Relaxed surfaces of Sb4Ge3O12 (I-43d)

Miller indices refer to the conventional cell with roughly a = 10.4 Å. A slab's termination, or an adsorbate's site, needn't be the most stable one. Unless it was free, the lattice is the bulk crystal's, which may come from another functional.

A (110) slab (12 Ge, 48 O and 16 Sb atoms), relaxed in r2SCAN:
76
Lattice="9.137 0 0 -3.0457 8.6144 0 0 0 30.4702" pbc="T T F"
O 4.307 6.541 7.359
Sb 3.316 8.231 8.189
O 7.341 1.325 8.267
O -2.147 6.123 8.626
Ge 5.261 6.111 8.748
Sb 2.295 3.249 9.337
O 0.705 2.122 9.397
O 4.682 7.608 9.563
Ge 8.122 2.052 9.664
O 4.717 4.748 9.729
O 7.415 3.65 9.91
O 3.543 1.899 10.049
Sb -0.795 5.74 9.968
O -0.469 7.754 10.002
O 2.397 8.476 10.323
Ge 3.732 0.254 10.656
O 1.859 4.148 11.034
O 7.845 1.238 11.201
Sb 5.62 3.825 11.255
O 6.866 5.581 11.608
Sb 4.042 8.05 11.648
O 3.436 0.335 12.375
Ge 2.465 4.866 12.516
O 4.214 4.725 12.584
O 2.048 6.578 12.571
O -2.691 8.115 12.808
Sb 1.016 1.395 12.966
O 6.177 0.462 13.201
Ge -2.097 6.519 13.173
O -0.42 6.444 13.593
O 1.708 3.976 13.827
Sb 1.077 7.816 13.852
O 6.165 3.17 13.979
O -0.503 1.861 14.182
Ge 6.905 1.619 14.295
O 6.117 5.905 14.512
O 2.062 0.924 14.592
Sb 5.019 4.349 15.083
Sb 0.451 4.349 15.387
O 6.63 0.924 15.878
O 1.548 5.905 15.958
Ge 2.336 1.619 16.176
O 4.066 1.861 16.289
O 1.596 3.17 16.491
O 6.276 3.976 16.643
Sb 5.646 7.816 16.618
O 4.148 6.444 16.877
O 1.609 0.462 17.269
Ge 2.472 6.519 17.297
Sb 5.584 1.395 17.504
O 1.877 8.115 17.662
O -0.354 4.725 17.886
O 6.616 6.578 17.899
Ge 7.034 4.866 17.955
O 8.005 0.335 18.095
Sb -0.526 8.05 18.822
O 2.298 5.581 18.862
Sb 1.052 3.825 19.216
O 3.277 1.238 19.269
O 6.427 4.148 19.437
Ge 8.301 0.254 19.814
O -2.171 8.476 20.147
O 8.112 1.899 20.421
Sb 3.774 5.74 20.502
O 4.099 7.754 20.468
O 2.846 3.65 20.56
O 0.148 4.748 20.742
Ge 3.553 2.052 20.806
O 0.113 7.608 20.907
O 5.274 2.122 21.073
Sb 6.864 3.249 21.134
Ge 0.692 6.111 21.722
O 2.422 6.123 21.844
O 2.772 1.325 22.204
Sb -1.253 8.231 22.281
O -0.262 6.541 23.112

A (310) slab (24 Ge, 96 O and 32 Sb atoms), relaxed in r2SCAN with the first 87 atoms held:
152
Lattice="10.5505 0 0 -5.2753 16.6818 0 0 0 30.0792" pbc="T T F"
O 2.28 4.409 11.402
Ge 7.913 2.919 11.498
Ge 5.275 15.431 11.498
Sb 4.242 3.99 11.553
O 2.995 9.892 11.635
O 0.756 11.619 11.55
Sb -3.671 12.331 11.553
O -1.255 13.601 11.686
O 4.918 11.958 11.798
O -4.02 14.279 11.912
O 7.156 9.644 11.973
O 9.168 1.898 12.171
O 4.519 5.74 12.506
O 0.357 6.159 12.511
O 6.658 3.333 12.65
Sb -1.605 15.375 12.568
Ge 3.956 10.843 12.749
O 1.383 1.672 12.849
Sb -1.605 6.311 12.93
O 0.357 15.527 12.988
O 4.519 15.946 12.993
O 3.893 3.107 13.327
O -3.394 12.042 13.525
O 6.53 7.407 13.587
O 4.918 9.729 13.701
O -1.255 8.085 13.813
Sb 9.518 1.015 13.945
Sb 6.88 9.356 13.945
O 0.756 10.067 13.948
O 2.995 11.794 13.864
Ge 2.638 2.085 14
Ge 5.275 6.256 14
O 7.556 0.596 14.097
Sb 1.033 12.039 14.237
O -1.881 14.423 14.319
Ge 1.319 15.848 14.417
O 3.394 0.591 14.516
Sb 6.308 2.975 14.598
O 2.28 14.418 14.738
Ge 0 8.758 14.834
Ge -2.638 12.928 14.834
O 6.032 4.947 14.887
Sb 1.605 5.658 14.89
Sb 4.242 13.999 14.89
O 8.27 3.219 14.971
O 4.02 6.929 15.022
O -0.357 5.285 15.134
O 1.255 7.606 15.248
O 1.881 2.972 15.31
O -1.383 11.907 15.508
O 4.519 15.749 15.842
O 0.357 16.169 15.847
Sb 3.671 8.703 15.905
O -3.893 13.342 15.986
Ge -1.319 4.17 16.086
O 1.383 11.681 16.185
O 5.632 8.854 16.324
O -0.756 9.273 16.329
Sb -1.605 16.32 16.266
O 3.893 13.116 16.664
O 1.255 0.734 16.923
O 1.881 5.369 16.862
O -0.357 3.056 17.037
O 4.02 1.412 17.149
O 8.27 5.122 17.2
Sb 1.605 2.683 17.281
O 6.032 3.394 17.284
Sb -1.033 11.024 17.281
Ge 2.638 12.094 17.337
Ge 5.275 16.265 17.337
O -2.995 10.605 17.433
Sb 6.308 5.366 17.573
O 3.394 7.75 17.655
Ge 6.594 9.175 17.754
O 3.394 10.6 17.852
Sb 6.308 12.984 17.935
O 7.556 7.745 18.075
Ge 5.275 2.085 18.171
Ge 2.638 6.256 18.171
Sb -1.033 7.326 18.226
O -4.519 14.956 18.223
Sb 1.605 15.667 18.226
O -2.28 13.228 18.307
O 9.296 0.256 18.359
O -0.357 15.294 18.471
O 6.53 0.934 18.584
O 1.881 12.981 18.646
O 5.34 4.255 7.137
O 5.773 7.045 7.236
Sb 5.643 8.883 7.841
Sb 6.652 2.958 8.144
Ge 5.428 5.606 8.196
Sb -0.428 10.636 8.433
O 4.955 2.263 8.733
O 4.056 8.747 8.907
O 2.647 0.859 9.018
O 6.779 4.817 9.144
O -0.548 12.45 9.139
O 1.176 10.034 9.297
O 6.796 8.311 9.382
Sb -1.676 5.701 9.523
O 4.284 5.99 9.475
Ge 4.295 0.941 9.627
O 0.296 5.623 9.7
O 0.07 16.262 9.905
O 7.347 2.214 10.031
O -1.511 9.952 9.972
O 1.439 14.022 10.5
O 3.866 15.065 10.516
Sb 4.189 7.675 10.588
Ge -2.663 8.838 10.618
Sb 1.683 1.657 10.698
Ge 0.07 12.976 10.697
O -4.308 16.575 10.672
O 2.252 7.319 10.805
Sb 1.945 15.833 10.874
O 8.73 4.504 11.09
Ge 1.339 5.838 11.07
O -1.914 7.252 11.053
O 3.65 1.569 11.216
Sb 1.054 9.664 11.262
O 3.745 5.155 18.945
Sb 8.851 2.03 19.05
O -0.815 9.1 19.056
O 5.553 9.459 19.107
O 1.619 7.109 19.381
Sb 3.552 9.315 19.37
Ge -1.503 14.384 19.466
O 0.237 2.057 19.62
O 6.588 5.41 19.594
O 4.792 2.645 19.743
O 0.652 4.783 19.846
O 1.728 10.312 19.755
O -1.309 6.585 20.182
O 2.079 15.456 20.155
O -2.687 15.297 20.284
O 8.596 3.71 20.442
Ge 0.209 9.653 20.386
Ge 7.994 5.382 20.607
Sb 1.174 12.522 20.594
O -0.342 13.711 20.585
Ge 0.813 3.28 20.724
Sb 4.117 4.181 20.673
O 8.418 1.282 20.922
O -0.345 11.195 20.926
O 2.506 3.179 21.119
Sb 0.751 6.426 21.085
O 0.416 8.355 21.506
Ge 2.699 16.289 21.557
O -0.035 3.275 22.284
O 7.929 5.147 22.332
Sb 8.57 3.122 22.39

A (210) slab (30 Ge, 120 O and 40 Sb atoms), relaxed in r2SCAN with the first 86 atoms held:
190
Lattice="10.5505 0 0 0 23.5916 0 0 0 28.0226" pbc="T T F"
O 3.394 10.399 11.353
Sb 9.518 13.693 11.446
O 7.556 13.257 11.537
Ge 3.956 0 11.652
Ge 2.638 8.847 11.652
Ge 6.594 11.796 11.652
Ge 2.638 14.745 11.652
O 7.556 10.335 11.768
Sb 9.518 9.899 11.858
O 3.394 13.192 11.951
O 6.53 20.072 11.995
Sb 8.946 4.512 12.114
O 3.893 7.74 12.174
Ge 5.275 18.873 12.242
O 9.296 20.711 12.315
Sb 6.308 15.541 12.37
O 4.918 22.354 12.436
O 7.156 1.077 12.59
O 0.357 4.603 12.551
O 4.519 5.017 12.615
Sb 6.88 21.95 12.626
O 0.756 22.654 12.729
O 6.658 7.421 12.813
O 8.27 15.73 12.773
O 2.995 0.784 12.89
O 1.383 9.093 12.851
O 6.032 17.452 12.934
O 9.794 11.497 13.049
Sb 1.605 18.156 13.038
O 5.632 11.911 13.113
O 1.881 15.437 13.073
O 10.193 17.752 13.227
Sb 1.033 0.973 13.294
O 4.02 19.395 13.349
Ge 0 21.232 13.422
O 9.168 8.774 13.49
Sb 3.671 12.002 13.549
O 8.669 3.322 13.712
O 1.255 20.034 13.668
Sb 4.242 6.616 13.805
O 2.28 6.179 13.896
Ge 7.913 1.769 14.011
Ge 1.319 4.718 14.011
Ge 7.913 7.667 14.011
Ge 9.232 16.514 14.011
O 2.28 3.258 14.127
Sb 4.242 2.821 14.217
O 8.669 6.115 14.31
O 1.255 12.994 14.355
O 9.168 0.663 14.533
Sb 3.671 21.026 14.473
Ge 0 11.796 14.601
Sb 1.033 8.463 14.729
O 4.02 13.633 14.674
O 10.193 15.276 14.795
O 1.881 17.591 14.949
O 5.632 21.117 14.91
Sb 1.605 14.873 14.985
O 9.794 21.531 14.974
O 2.995 8.653 15.133
O 6.032 15.576 15.088
O 1.383 0.343 15.172
O 6.658 2.016 15.21
O 8.27 17.298 15.249
O 0.756 10.374 15.293
O 4.519 4.419 15.408
O 7.156 8.36 15.433
Sb 6.88 11.078 15.397
O 0.357 4.834 15.472
O 4.918 10.674 15.586
O 9.296 12.318 15.708
Sb 6.308 17.488 15.653
O 3.893 1.696 15.849
Ge 5.275 14.155 15.781
Sb 8.946 4.924 15.909
O 6.53 12.957 16.027
O 3.394 19.836 16.072
Sb 9.518 23.13 16.164
O 7.556 22.693 16.255
Ge 2.638 0.59 16.37
Ge 3.956 9.437 16.37
Ge 2.638 18.284 16.37
Ge 6.594 21.232 16.37
O 7.556 19.772 16.486
Sb 9.518 19.335 16.577
O 3.394 22.629 16.669
O 7.71 15.69 7.578
Sb 8.669 18.997 7.816
Sb 7.964 0.999 8.041
O 0.418 13.212 7.995
O 0.125 18.927 8.006
O 10.207 10.207 8.211
O 7.067 20.441 8.15
O 9.608 1.888 8.419
O 10.52 7.446 8.436
Sb 1.251 8.919 8.382
O 8.601 22.834 8.48
Sb 0.492 15.025 8.686
Ge 0.186 11.709 8.906
O 7.689 6.836 8.984
Ge 7.855 16.05 9.185
O 2.25 17.605 9.291
Ge 7.773 21.485 9.33
O 1.724 11.033 9.432
O 8.447 17.749 9.364
Ge 1.165 19.009 9.407
Sb 4.137 17.114 9.513
Ge 9.315 6.875 9.566
O 1.118 3.32 9.696
O 9.027 20.262 9.721
O 1.951 20.524 9.682
O 9.346 15.055 9.848
Ge 10.39 2.195 9.991
Sb 3.592 11.878 10.04
O 3.498 4.144 10.206
O 10.003 5.356 10.159
O 1.8 8.294 10.22
O 9.661 12.194 10.195
O 5.586 6.148 10.264
O 5.561 11.734 10.261
Sb 1.07 22.306 10.318
Sb 1.631 5.039 10.393
O 1.465 14.408 10.352
O 6.625 16.005 10.448
O 2.908 22.827 10.492
Sb 6.693 7.765 10.58
O 0.554 0.788 10.668
O 4.535 18.581 10.699
O 7.114 22.4 10.663
O 4.958 1.111 10.76
Sb 6.797 1.727 10.782
O 0.302 18.633 10.921
Ge 4.948 4.732 10.958
O 8.809 7.816 11.016
O 9.07 2.732 11.051
O 6.322 3.56 11.056
O 3.835 15.854 11.054
Sb 8.931 18.939 11.349
Sb 8.931 14.089 16.674
O 8.809 1.621 17.007
O 6.322 5.877 16.967
O 9.07 6.704 16.971
O 3.835 17.175 16.969
Ge 4.948 4.704 17.065
O 0.302 14.395 17.101
Sb 6.797 7.71 17.24
O 4.958 8.325 17.263
O 4.535 14.447 17.324
Sb 6.693 1.672 17.443
O 0.554 8.648 17.355
O 7.114 10.628 17.36
O 2.908 10.201 17.531
Sb 1.631 4.398 17.63
O 6.625 17.023 17.575
Sb 1.07 10.722 17.705
O 1.465 18.62 17.671
O 1.8 1.142 17.803
O 5.586 3.288 17.758
O 3.498 5.293 17.816
O 9.661 20.834 17.827
O 5.561 21.294 17.761
O 10.003 4.081 17.864
Ge 10.39 7.242 18.032
Sb 3.592 21.15 17.982
O 9.346 17.973 18.175
O 1.118 6.117 18.327
O 1.951 12.504 18.341
O 9.027 12.766 18.302
Ge 9.315 2.562 18.457
Sb 4.137 15.915 18.509
Ge 1.165 14.019 18.615
O 1.724 21.996 18.59
Ge 7.773 11.543 18.693
O 8.447 15.279 18.659
O 2.25 15.423 18.732
Ge 7.855 16.978 18.837
O 7.689 2.6 19.039
Ge 0.186 21.319 19.116
Sb 0.492 18.004 19.337
O 8.601 10.194 19.543
Sb 1.251 0.518 19.64
O 10.52 1.99 19.587
O 9.608 7.548 19.603
O 10.207 22.822 19.812
O 7.067 12.587 19.872
Sb 7.964 8.437 19.982
O 0.125 14.102 20.017
O 0.418 19.816 20.027
Sb 8.669 14.031 20.207
O 7.71 17.339 20.444

A (321) slab (24 Ge, 96 O and 32 Sb atoms), relaxed in r2SCAN with the first 70 atoms held:
152
Lattice="9.137 0 0 -3.0457 22.7917 0 0 0 27.5419" pbc="T T F"
O 3.201 18.561 11.347
O 1.441 8.222 11.516
O 1.441 22.707 11.512
O 4.724 14.075 11.558
O 6.01 9.092 11.683
Sb 0.927 20.031 11.712
O 6.585 5.921 11.778
Ge 2.284 6.715 11.818
O 4.001 7.068 11.849
O 6.585 11.962 11.821
O -0.082 2.154 11.943
O 6.247 19.312 12.09
O 0.494 15.491 12.208
O 6.01 22.128 12.181
Sb -0.596 13.804 12.324
O -0.568 10.039 12.421
O 5.062 16.737 12.448
O 0.155 18.293 12.369
Ge 6.853 10.378 12.523
O -0.568 21.015 12.633
O 4.487 2.444 12.779
O 2.017 11.131 12.781
Sb 3.312 0.814 12.876
Sb 7.88 0.814 12.876
Ge 5.33 15.059 12.876
Ge -2.284 20.757 12.876
Sb -0.596 4.565 13.122
Sb 5.495 6.865 13.181
O 7.046 14.855 13.166
Ge 0.761 16.89 13.228
Sb 3.972 18.261 13.181
O 1.678 6.066 13.329
O 2.017 20.157 13.398
O 7.046 3.31 13.612
O 2.478 16.972 13.573
O 4.724 5.093 13.74
Sb 0.927 9.734 13.733
Ge 5.33 3.459 13.933
O 6.247 10.421 14.167
O 4.487 0.082 14.336
O 4.487 14.567 14.332
O 7.77 5.935 14.377
O -0.082 0.952 14.503
Sb 3.972 11.891 14.532
O 0.494 3.822 14.641
O -2.552 20.573 14.598
Ge 2.284 21.367 14.638
O 4.001 21.72 14.669
O -0.082 16.806 14.762
O 0.155 11.172 14.91
O 3.54 7.351 15.027
O -0.082 13.988 15.001
Sb 2.449 5.664 15.143
O 2.478 1.899 15.241
O 3.201 10.153 15.189
Ge 0.761 2.238 15.343
O -1.029 8.597 15.267
O 2.478 12.875 15.452
O 5.062 2.991 15.601
O 4.487 17.096 15.599
Ge -0.761 6.919 15.695
Ge 0.761 12.617 15.695
Sb -1.257 15.466 15.695
Sb 3.312 15.466 15.695
Sb -0.596 19.217 15.942
O 0.955 6.715 15.985
Ge 3.807 8.75 16.048
Sb 7.018 10.121 16.001
Sb 5.495 21.517 16.001
O 1.678 20.718 16.149
O -1.963 18.454 7.223
O -1.867 14.754 7.645
Sb 2.11 20.647 7.562
O 0.453 19.683 7.734
Sb 6.269 16.825 7.791
O -2.105 21.176 8.137
Ge -1.223 19.684 8.261
O 3.306 19.599 8.742
O 1.581 22.046 8.811
Sb 0.729 5.239 8.942
Ge -0.892 14.99 9.04
O 0.847 15.057 9.062
O 2.978 16.731 9.119
O -1.439 16.68 9.204
O 5.836 4.571 9.356
O 0.628 0.684 9.538
O 5.839 7.448 9.469
O 0.097 3.553 9.583
O -0.798 6.279 9.62
O 5.481 17.913 9.594
O 5.109 1.981 9.694
Ge 3.717 18.202 9.71
Sb 5.818 21.758 9.755
O 7.088 0.046 10.046
Ge 5.365 0.271 10.025
Ge 6.637 5.913 10.012
O -1.159 19.289 9.999
O 1.338 10.587 10.086
Ge 0.801 2.164 10.432
O 2.042 5.789 10.354
Sb 4.618 8.59 10.37
Sb 5.505 12.766 10.358
Sb 2.186 15.36 10.438
Sb 0.109 9.182 10.474
O -1.458 14.073 10.476
O 2.506 2.509 10.598
Sb 4.323 3.457 10.618
O 4.032 11.378 10.747
O 1.816 13.262 10.801
Ge 2.335 11.669 11.131
Sb -2.023 17.837 11.06
O 5.098 12.108 16.237
O -2.085 17.883 16.213
O 5.52 8.922 16.3
O 4.773 19.705 16.608
Sb 3.817 1.5 16.744
Ge 5.387 18.087 16.763
O 0.153 2.177 16.998
Sb 6.722 4.018 16.958
O 7.549 6.293 17.052
O 4.609 14.868 17.084
O 2.885 5.75 17.206
O 0.047 15.355 17.191
O -1.566 20.379 17.194
O 3.747 22.407 17.223
O 0.578 12.606 17.432
O 7.164 13.667 17.36
O 2.236 0.397 17.487
Ge 5.441 13.308 17.518
O 0.432 18.189 17.451
O 3.025 8.511 17.599
O 3.178 3.042 17.916
O 2.612 16.372 17.891
O 6.115 2.459 18.044
O 5.415 4.998 18.004
Ge 0.872 16.689 18.164
Sb 2.428 20.962 18.207
Ge 3.762 4.624 18.335
O 5.276 17.28 18.332
Ge -0.925 21.585 18.31
Ge 6.67 0.86 18.507
Sb 2.038 7.007 18.473
Sb -0.371 13.891 18.676
O 0.536 20.879 18.842
Sb 0.809 1.435 18.898
Sb 4.213 15.754 19.008
O 4.916 13.498 19.135
O 2.304 22.755 19.225
O -2.183 22.211 19.325
O 8.073 1.209 19.438
O 3.101 5.653 19.619
O 0.41 15.769 19.565

A (332) slab (30 Ge, 120 O and 40 Sb atoms), relaxed in r2SCAN with the first 78 atoms held:
190
Lattice="14.9207 0 0 0 17.496 0 0 0 27.3674" pbc="T T F"
O 9.608 1.586 11.441
O 5.313 10.335 11.441
Sb 0 1.107 11.639
Sb 0 9.855 11.639
O 6.826 2.011 11.71
Sb 1.461 4.633 11.686
O 8.095 10.759 11.71
Sb 13.46 13.381 11.686
Ge 8.393 2.783 11.845
Ge 6.528 11.531 11.845
Sb 11.19 0.762 12.37
O 12.703 5.055 12.375
Sb 3.73 9.51 12.37
O 2.218 13.803 12.375
O 14.478 2.859 12.522
O 0.443 11.607 12.522
O 8.973 7.818 12.698
O 5.948 16.566 12.698
Sb 12.651 7.018 12.811
Sb 2.269 15.766 12.811
O 1.583 0.915 12.866
O 13.338 9.663 12.866
O 13.781 0.16 13
O 4.365 1.392 13.022
O 2.653 3.641 12.968
O 4.87 5.981 13.023
O 1.14 8.908 13
O 10.556 10.14 13.022
O 12.268 12.389 12.968
O 10.051 14.729 13.023
O 11.633 2.559 13.16
O 3.287 11.307 13.16
Ge 13.056 3.579 13.251
Ge 1.865 12.327 13.251
Ge 2.798 1.988 13.532
O 8.538 3.401 13.479
Ge 12.123 10.736 13.532
O 6.383 12.149 13.479
O 2.147 6.358 13.691
O 12.773 15.106 13.691
Sb 6 0.656 13.935
Sb 7.46 5.878 13.888
Sb 8.921 9.404 13.935
Sb 7.46 14.626 13.888
O 14.286 6.782 13.96
O 0.635 15.53 13.96
Ge 0.933 7.555 14.095
Ge 13.988 16.303 14.095
O 9.678 1.079 14.624
Sb 3.73 5.533 14.62
O 5.243 9.827 14.624
Sb 11.19 14.282 14.62
O 7.018 7.631 14.772
O 7.903 16.379 14.772
O 13.408 3.842 14.948
O 1.513 12.59 14.948
Sb 9.73 3.042 15.06
O 9.043 5.687 15.115
Sb 5.191 11.79 15.06
O 5.878 14.435 15.115
O 6.32 4.931 15.249
O 10.113 8.413 15.218
O 8.6 13.679 15.249
O 4.808 17.161 15.218
O 2.59 2.004 15.273
O 11.825 6.164 15.272
O 12.33 10.752 15.273
O 3.095 14.912 15.272
O 4.173 7.33 15.409
O 10.748 16.078 15.409
Ge 5.595 8.35 15.501
Ge 9.325 17.098 15.501
O 1.078 8.172 15.729
O 13.843 16.92 15.729
Ge 10.258 6.76 15.782
Ge 4.663 15.508 15.782
O 5.313 2.382 15.94
O 9.608 11.13 15.94
Sb 0.136 0.63 7.265
Sb 14.785 9.378 7.265
O 1.063 2.227 7.821
O 13.858 10.975 7.821
O 2.595 4.544 8.027
O 12.325 13.292 8.027
O 13.323 0.709 8.205
O 1.598 9.457 8.205
O 13.873 8.187 8.511
O 1.047 16.935 8.511
O 10.477 0.797 8.624
O 4.444 9.545 8.624
O 11.912 3.255 8.682
O 3.009 12.003 8.682
Ge 2.339 2.953 8.783
Sb 2.593 6.305 8.789
Ge 12.581 11.701 8.783
Sb 12.328 15.053 8.789
O 3.84 2.135 8.937
O 11.08 10.883 8.937
Ge 12.036 1.581 9.034
Ge 2.885 10.329 9.034
O 12.986 5.557 9.338
O 1.935 14.305 9.338
Sb 7.518 5.162 9.432
O 0.773 6.185 9.438
Sb 7.403 13.91 9.432
O 14.148 14.933 9.438
Ge 14.071 6.873 9.632
Ge 0.85 15.621 9.632
Sb 8.978 0.372 9.757
Sb 5.942 9.12 9.757
O 5.199 0.294 10.237
O 9.722 9.042 10.237
Sb 11.601 4.598 10.318
O 7.906 6.88 10.267
Sb 3.319 13.346 10.318
O 7.015 15.628 10.267
O 1.639 3.155 10.394
O 5.847 4.95 10.436
O 13.282 11.903 10.394
O 9.074 13.698 10.436
O 8.6 3.932 10.494
O 6.321 12.68 10.494
O 10.687 6.437 10.633
O 4.946 7.65 10.555
O 4.234 15.185 10.633
O 9.974 16.398 10.555
O 12.301 1.236 10.742
O 3.161 5.624 10.671
O 2.62 9.984 10.742
O 11.76 14.372 10.671
Sb 4.874 2.108 10.832
Sb 10.046 10.856 10.832
Ge 9.387 7.525 11.033
Ge 5.533 16.273 11.033
Ge 4.803 6.056 11.322
O 13.941 7.435 11.271
Ge 10.118 14.804 11.322
O 0.98 16.183 11.271
O 7.965 2.534 15.699
O 6.956 11.282 15.699
O 2.179 5.679 16.221
O 12.742 14.427 16.221
Sb 14.738 1.9 16.312
Sb 13.478 5.442 16.283
Sb 0.183 10.648 16.312
Sb 1.443 14.19 16.283
Ge 6.664 3.496 16.352
Ge 8.257 12.244 16.352
Sb 3.714 1.685 16.929
Sb 11.207 10.433 16.929
O 10.277 2.514 17.017
O 4.644 11.262 17.017
O 8.969 0.096 17.149
O 5.951 8.844 17.149
O 0.343 3.635 17.16
O 14.578 12.383 17.16
O 1.272 1.126 17.521
O 13.121 1.823 17.474
Ge 1.855 4.46 17.491
O 10.133 6.872 17.531
O 13.648 9.874 17.521
O 1.8 10.571 17.474
Ge 13.065 13.208 17.491
O 4.788 15.62 17.531
O 3.261 3.444 17.649
O 12.884 7.023 17.622
Sb 2.028 7.406 17.591
O 11.66 12.192 17.649
O 2.037 15.771 17.622
Sb 12.893 16.154 17.591
O 12.23 4.525 17.655
O 2.691 13.273 17.655
Ge 11.784 2.821 18.01
O 7.245 3.436 17.985
Ge 3.137 11.569 18.01
O 7.675 12.184 17.985
Sb 8.891 1.794 18.319
Sb 6.03 10.542 18.319
Ge 13.699 8.411 18.476
Ge 1.221 17.159 18.476
O 1.623 5.704 18.676
O 0.44 8.053 18.657
O 13.298 14.452 18.676
O 14.48 16.801 18.657
Sb 11.455 6.556 18.965
Sb 3.465 15.304 18.965
O 10.853 2.395 19.393
O 4.067 11.143 19.393
O 12.384 8.299 19.641
O 2.537 17.047 19.641

A (100) slab (12 Ge, 48 O and 16 Sb atoms), relaxed in r2SCAN with the first 32 atoms held:
76
Lattice="10.5505 0 0 0 10.5505 0 0 0 24.8305" pbc="T T F"
O 4.918 1.255 10.534
O 5.632 4.02 10.534
Sb 6.88 1.605 10.811
Sb 3.671 3.671 10.811
O 7.556 6.032 11.033
O 2.995 9.794 11.033
Ge 0 2.638 11.096
O 3.394 5.632 11.16
O 7.156 10.193 11.16
Sb 9.518 6.308 11.382
Sb 1.033 9.518 11.382
O 1.383 7.556 11.659
O 9.168 8.27 11.659
O 9.296 1.881 12.058
O 1.255 3.394 12.058
Ge 2.638 6.594 12.415
Ge 7.913 9.232 12.415
O 6.53 1.881 12.772
O 4.02 3.394 12.772
O 3.893 7.556 13.172
O 6.658 8.27 13.172
Sb 6.308 6.308 13.448
Sb 4.242 9.518 13.448
Ge 5.275 2.638 13.734
O 1.881 5.632 13.67
O 8.669 10.193 13.67
O 8.27 6.032 13.798
O 2.28 9.794 13.798
Sb 8.946 1.605 14.02
Sb 1.605 3.671 14.02
O 0.357 1.255 14.296
O 10.193 4.02 14.296
O 9.807 8.493 7.275
O 0.167 2.793 7.769
O 1.439 6.624 7.871
Ge 8.635 9.511 8.071
Sb 0.819 0.993 8.168
Sb 9.699 4.404 8.202
O 8.884 0.556 8.425
O 7.274 8.548 8.377
Ge 0.262 7.698 8.513
O 2.831 1.033 8.612
O 7.709 4.241 8.629
O 3.329 4.583 8.643
Sb 3.259 6.411 8.802
O 4.739 9.449 8.866
O 5.731 6.427 8.964
O 9.692 6.704 9.431
O 0.77 9.099 9.435
Ge 3.807 0.148 9.717
Ge 6.703 5.137 9.723
Sb 5.978 8.278 9.835
O 0.641 1.307 10.149
O 9.944 4.007 10.161
O 4.669 1.268 14.67
O 5.916 3.968 14.682
Sb 0.702 7.548 14.995
Ge 1.428 0.139 15.108
Ge 9.082 5.127 15.113
O 6.046 6.726 15.396
O 4.417 9.122 15.399
O 0.455 9.399 15.867
O 10.014 6.377 15.965
Sb 8.535 9.415 16.028
O 8.604 0.692 16.187
O 2.434 1.035 16.201
O 8.106 4.242 16.218
Ge 5.538 8.127 16.317
O 3.609 4.72 16.406
O 1.999 7.278 16.454
Sb 4.423 0.871 16.629
Sb 6.094 4.282 16.663
Ge 3.36 6.315 16.76
O 6.714 9.201 16.96
O 5.442 2.483 17.061
O 4.531 7.332 17.556
